Relaxed structures: amorphous Co56Ni23B21

A learned potential made each cell by melting and quenching, and DFT then relaxed it at 0 K.

A cell of the glass, with its volume free (B21Co55Ni23), relaxed in r2SCAN:
99
Lattice="9.8567 0 0 0 9.8567 0 0 0 9.8567" pbc="T T T"
B 3.364 6.108 0.05
Ni 1.497 7.26 0.07
Ni 1.653 4.914 0.3
B 4.461 7.647 0.29
Ni 3.123 2.272 0.375
B 6.688 1.758 0.527
B 0.95 2.96 0.531
Co 9.318 6.137 0.461
Co 3.578 9.465 0.478
Ni 5.345 3.252 1.029
Co 5.265 5.859 1.034
Ni 8.587 2.22 1.131
Co 0.725 0.902 1.34
Co 7.468 4.812 1.28
B 1.802 8.949 1.272
Co 7.317 9.809 1.433
Ni 9.61 8.493 1.479
Co 5.089 0.816 1.586
Co 7.586 7.211 1.705
Ni 3.132 7.284 1.786
Co 9.774 4.221 1.895
Ni 3.341 4.657 1.878
Co 5.412 8.091 2.181
Ni 1.816 2.746 2.277
Ni 0.83 6.395 2.352
Ni 2.796 0.592 2.566
Ni 6.8 2.076 2.742
B 8.011 3.621 2.777
B 6.252 6.251 2.82
Co 4.153 2.569 2.899
B 4.338 5.992 2.873
B 8.031 8.668 2.992
Ni 8.928 0.5 3.157
Co 5.851 4.401 3.197
Co 1.55 8.621 3.216
Co 8.418 5.565 3.499
Co 6.31 9.764 3.608
Co 9.588 2.623 3.683
B 4.4 0.708 3.766
Ni 1.397 4.398 3.806
Co 3.875 8.608 3.893
Ni 2.551 6.547 4.141
Co 9.514 7.821 4.12
Co 7.042 7.483 4.233
B 0.468 6.032 4.319
Co 3.699 4.392 4.351
Co 2.521 2.217 4.579
Co 4.987 6.511 4.599
Ni 7.41 3.295 4.698
B 7.398 1.315 4.754
Co 0.82 0.37 4.889
Co 5.408 1.807 5.023
B 5.419 3.822 5.139
B 2.142 8.473 5.132
B 0.789 2.997 5.338
Co 8.127 9.388 5.293
Co 9.46 4.633 5.457
Co 6.853 5.332 5.541
Co 5.548 9.106 5.647
Co 3.373 0.344 5.702
Co 8.899 2.137 6.104
Co 2.035 4.512 6.117
Co 1.128 6.826 6.081
B 9.825 8.507 6.059
Co 8.54 6.855 6.152
Co 3.613 7.565 6.238
Co 4.491 5.16 6.551
Co 6.109 7.177 6.693
Ni 1.452 1.733 6.764
Co 3.673 2.822 6.76
Co 6.88 0.899 6.863
B 4.876 1.194 6.882
Ni 6.016 3.222 6.963
Co 1.698 9.097 6.984
B 0.298 3.477 7.103
Co 9.435 0.225 7.285
Ni 8.156 4.207 7.289
B 6.288 5.192 7.53
Co 7.557 8.655 7.669
Co 0.299 5.491 7.892
Co 2.638 5.856 7.965
Co 5.083 9.294 7.952
Co 3.13 0.808 8.222
Co 9.735 7.814 8.173
Ni 1.885 3.456 8.384
Ni 3.16 8.076 8.507
Co 7.813 2.117 8.581
Ni 7.663 6.285 8.561
Co 5.012 6.473 8.579
Co 0.308 1.798 8.892
Co 5.248 1.824 8.862
Co 4.16 4.2 8.907
B 6.626 0.333 9.115
Co 6.631 4.065 9.168
Co 1.271 9.548 9.234
Co 9.22 3.971 9.39
Co 8.671 9.855 9.476
B 8.359 7.845 9.735
Ni 6.334 8.246 9.725

A cell of the glass, with its volume free (B21Co57Ni23), relaxed in r2SCAN:
101
Lattice="9.9251 0 0 0 9.9251 0 0 0 9.9251" pbc="T T T"
Co 2.295 0.816 0.081
Co 8.598 3.967 0.146
B 3.521 7.27 0.112
Co 4.64 9.072 0.115
B 9.505 7.493 0.197
Co 8.351 1.439 0.257
Co 1.545 4.252 0.269
B 6.474 2.629 0.48
Co 7.796 6.5 0.484
Ni 0.493 9.243 0.904
Ni 4.028 4.363 1.129
Ni 6.384 4.601 1.255
Co 6.635 8.429 1.301
Co 0.038 5.808 1.442
B 3.889 0.484 1.495
Co 6.03 0.876 1.633
Ni 2.9 8.472 1.591
Co 0.296 1.927 1.659
Ni 2.961 2.458 1.744
Ni 2.549 5.993 1.718
B 9.486 3.829 1.995
Co 4.829 6.637 1.99
Co 7.735 2.766 2.106
B 8.169 5.003 2.09
Co 8.779 7.889 2.18
Co 8.294 0.345 2.511
Co 1.964 0.485 2.477
Ni 1.34 4.034 2.643
Ni 1.121 7.533 2.799
Co 4.941 8.852 2.77
Co 7.026 6.488 2.877
B 0.224 9.322 2.854
Co 5.387 2.955 2.961
B 5.384 5.009 3.067
Co 4.114 0.972 3.466
B 1.754 5.719 3.545
B 6.321 0.587 3.609
Ni 3.5 4.517 3.674
Ni 9.293 5.745 3.824
Co 3.459 7.077 3.843
Co 9.312 2.976 3.927
Ni 7.181 4.363 3.936
B 7.146 2.303 3.963
Co 7.112 8.599 3.971
Co 2.073 2.324 4.071
Co 0.331 0.772 4.182
Co 2.547 9.126 4.276
B 4.004 2.71 4.53
Ni 9.503 8.327 4.529
Co 5.512 6.474 4.71
Ni 8.05 0.792 4.936
B 7.912 6.957 4.896
Co 5.077 9.164 5.023
Co 1.158 4.454 5.066
Co 1.492 6.948 5.116
Co 5.642 1.621 5.182
B 9.004 4.349 5.439
Ni 5.136 4.07 5.487
B 1.594 1.089 5.673
Ni 7.524 2.948 5.976
Ni 3.445 0.634 6.097
Ni 3.152 5.446 6.057
Ni 7.316 5.429 6.142
B 9.87 0.511 6.154
Co 0.218 2.556 6.216
Co 2.815 2.948 6.257
Co 9.596 6.185 6.27
Co 3.64 7.811 6.287
Co 6.524 7.852 6.342
Co 1.389 8.957 6.293
Co 8.646 8.843 6.595
Co 6.784 0.405 6.85
B 6.131 3.99 7.216
Ni 5.176 5.966 7.293
Co 4.97 2.121 7.43
B 4.115 4.13 7.369
Co 8.93 4.121 7.543
Ni 1.392 4.413 7.486
Ni 1.662 6.84 7.502
Co 4.871 9.357 7.591
Co 1.498 0.967 7.697
Co 8.845 1.03 7.83
Co 8.405 7.112 8.023
B 3.495 0.897 8.242
Ni 7.172 2.701 8.42
B 4.24 7.444 8.385
Co 0.314 8.752 8.418
Co 2.693 8.801 8.498
Co 7.14 5.228 8.617
Co 2.898 2.911 8.721
Co 6.395 7.958 8.693
Co 3.205 5.478 8.834
Co 0.385 2.707 8.908
Co 0.004 5.696 8.95
Co 6.428 0.545 9.129
Ni 5.209 3.927 9.088
B 0.236 0.7 9.413
Co 8.26 9.041 9.649
Co 5.287 6.304 9.776
Co 4.574 1.754 9.891
Co 1.531 7.176 9.895

A cell of the glass, with its volume free (B21Co55Ni23), relaxed in r2SCAN:
99
Lattice="9.8506 0 0 0 9.8506 0 0 0 9.8506" pbc="T T T"
Co 6.027 0.674 0.2
Ni 6.431 4.279 0.188
Ni 2.792 5.742 0.248
B 6.965 2.456 0.502
Co 5.784 6.602 0.463
Ni 1.999 8.389 0.578
Ni 0.502 4.85 0.7
B 3.568 3.936 0.94
Ni 9.49 7.808 1.05
B 0.26 9.742 0.995
Co 3.89 0.339 1.086
B 5.834 8.638 1.239
Ni 0.271 1.93 1.253
B 1.257 6.6 1.278
B 7.46 7.413 1.38
Co 7.749 9.342 1.597
Co 3.874 7.563 1.74
Ni 5.1 2.556 1.784
Ni 8.428 3.937 1.756
Co 4.804 5.17 2.011
Co 2.563 2.682 2.137
Co 7.624 1.711 2.167
Ni 7.229 5.741 2.318
Co 1.953 0.312 2.353
B 0.664 3.678 2.377
Co 2.316 5.248 2.563
Ni 5.745 0.307 2.711
B 3.929 1.303 2.94
Co 9.841 5.677 2.893
Ni 1.585 7.73 2.901
Ni 9.519 0.321 3.03
Co 5.949 7.714 3.096
B 0.952 1.987 3.249
Co 6.651 3.543 3.349
Ni 8.444 7.645 3.293
B 7.595 9.506 3.528
Co 3.708 9.08 3.643
Co 9.056 2.994 3.721
Co 3.992 3.742 3.777
Co 3.744 6.561 3.888
Co 5.819 5.489 4.227
Co 1.43 3.785 4.282
Ni 2.662 1.618 4.478
Co 5.198 1.893 4.505
Co 7.598 1.444 4.569
Ni 8.21 5.276 4.597
Co 1.428 9.296 4.714
Co 1.288 6.353 4.881
B 9.269 7.185 5.017
B 4.965 7.875 4.987
Co 6.235 9.389 4.971
Co 8.86 9.212 5.117
Co 0.319 1.484 5.239
Co 7.128 7.264 5.449
Ni 3.121 4.817 5.64
B 5.079 4.221 5.67
Co 4 0.097 5.82
Ni 3.037 7.835 5.806
Ni 6.864 3.301 5.925
Co 9.292 3.65 5.973
B 1.076 4.819 6.151
B 6.695 5.319 6.165
Ni 4.873 6.308 6.215
Co 1.775 2.961 6.534
Co 5.897 1.097 6.619
Co 4.097 2.636 6.568
Co 0.705 8.099 6.615
B 9.837 0.111 6.824
Co 8.192 1.185 6.802
Co 9.257 6.175 6.75
Ni 1.977 0.493 6.962
Co 5.453 8.561 7.198
Co 8.061 8.649 7.192
Co 2.086 6.219 7.278
B 8.569 2.876 7.622
Co 5.428 4.414 7.729
Ni 7.789 4.618 7.81
Co 6.686 6.643 7.894
Co 0.387 1.858 8.137
B 2.737 2.091 8.143
Co 3.073 4.31 8.063
Co 0.438 4.423 8.112
Co 2.688 8.369 8.142
B 6.835 0.198 8.202
Ni 4.151 0.617 8.252
Co 6.705 2.387 8.388
Co 4.27 6.534 8.4
B 8.803 7.412 8.497
Co 0.288 9.175 8.762
Co 0.737 6.731 9.005
Co 4.422 2.72 9.328
Co 7.184 8.402 9.382
Co 8.781 3.251 9.523
Co 4.588 8.518 9.494
Co 2.01 0.814 9.629
Ni 8.412 0.846 9.564
B 4.57 4.866 9.603
Co 1.91 3.181 9.69
Co 8.214 5.942 9.789

A cell of the glass, with its volume free (B21Co57Ni23), relaxed in r2SCAN:
101
Lattice="9.9506 0 0 0 9.9506 0 0 0 9.9506" pbc="T T T"
Co 8.528 3.953 0.251
Co 8.783 1.477 0.354
Ni 2.877 3.341 0.438
B 1.465 9.025 0.606
Co 4.926 1.55 0.694
Ni 1.509 1.287 0.794
Co 0.695 4.719 0.766
Ni 6.978 2.601 1.312
B 0.149 2.68 1.26
Co 6.735 5.304 1.264
Ni 6.973 0.292 1.416
Co 4.319 5.213 1.369
Co 0.648 7.143 1.387
Co 5.382 7.298 1.359
Co 2.932 7.644 1.426
Co 7.865 7.879 1.432
Co 9.679 9.552 1.603
Co 4.53 9.583 2.05
B 1.737 3.224 2.089
Co 8.836 5.676 2.177
Co 3.255 1.756 2.299
B 6.295 8.728 2.445
Ni 2.157 5.45 2.454
Co 2.148 9.565 2.513
Ni 5.161 3.261 2.613
B 5.574 1.248 2.73
Co 8.631 1.715 2.748
Co 9.896 3.794 2.931
Co 0.954 1.573 3.175
Co 7.417 3.896 3.228
B 3.742 4.513 3.224
Co 9.364 7.561 3.401
Co 4.216 7.65 3.446
Co 6.865 7.187 3.484
Co 8.06 9.481 3.492
B 0.333 9.533 3.625
Co 5.475 5.477 3.845
Co 1.784 7.662 3.794
Ni 2.17 3.53 4.105
Ni 4.221 1.337 4.28
Ni 6.732 1.755 4.312
Ni 0.547 5.524 4.319
Co 5.796 9.397 4.31
Co 8.07 5.586 4.59
Ni 3.054 5.828 4.729
Ni 4.488 3.584 4.944
Co 9.356 0.898 4.969
Co 8.987 3.224 5.039
Ni 1.926 0.337 5.052
B 1.048 2.22 5.127
B 7.47 0.098 5.398
B 9.446 6.833 5.383
Ni 0.251 8.59 5.444
Co 4.967 7.5 5.628
Ni 7.75 7.951 5.574
Co 6.818 3.839 5.761
B 4.634 5.364 5.827
Co 4.249 9.771 5.945
Co 2.654 8.119 6.088
B 3.037 4.386 6.171
Co 2.878 2.303 6.282
Co 0.856 3.979 6.311
Ni 1.176 6.385 6.433
Co 6.401 5.978 6.465
Ni 7.707 1.731 6.641
Ni 5.341 1.819 6.57
Co 8.755 5.65 6.851
Co 0.593 1.572 6.989
Co 6.35 9.503 6.996
B 1.02 9.297 7.093
Co 8.802 9.674 7.08
Co 4.868 4.168 7.405
Co 3.372 6.12 7.353
Ni 2.689 0.252 7.607
Co 8.748 3.493 7.699
B 6.53 3.105 7.77
Co 9.694 7.706 7.827
Ni 4.326 8.304 7.887
Co 7.186 7.531 7.974
Co 2.433 3.853 8.053
B 4.863 0.321 8.208
B 8.891 1.345 8.321
Co 7.147 4.985 8.531
Co 0.507 5.219 8.451
Co 4.109 2.141 8.566
Co 1.958 7.841 8.702
B 2.167 1.788 8.817
Co 0.553 0.061 8.935
Ni 6.697 1.397 8.861
Ni 0.503 2.783 9.135
Co 5.137 6.205 9.079
B 3.93 4.565 9.152
Co 8.19 9.246 9.361
Ni 5.782 9.02 9.634
Co 8.81 6.438 9.708
B 4.003 7.722 9.739
Co 5.594 3.678 9.755
Co 2.559 5.877 9.807
B 9.945 8.234 9.813
B 6.84 6.99 9.867
Co 3.329 9.757 9.868
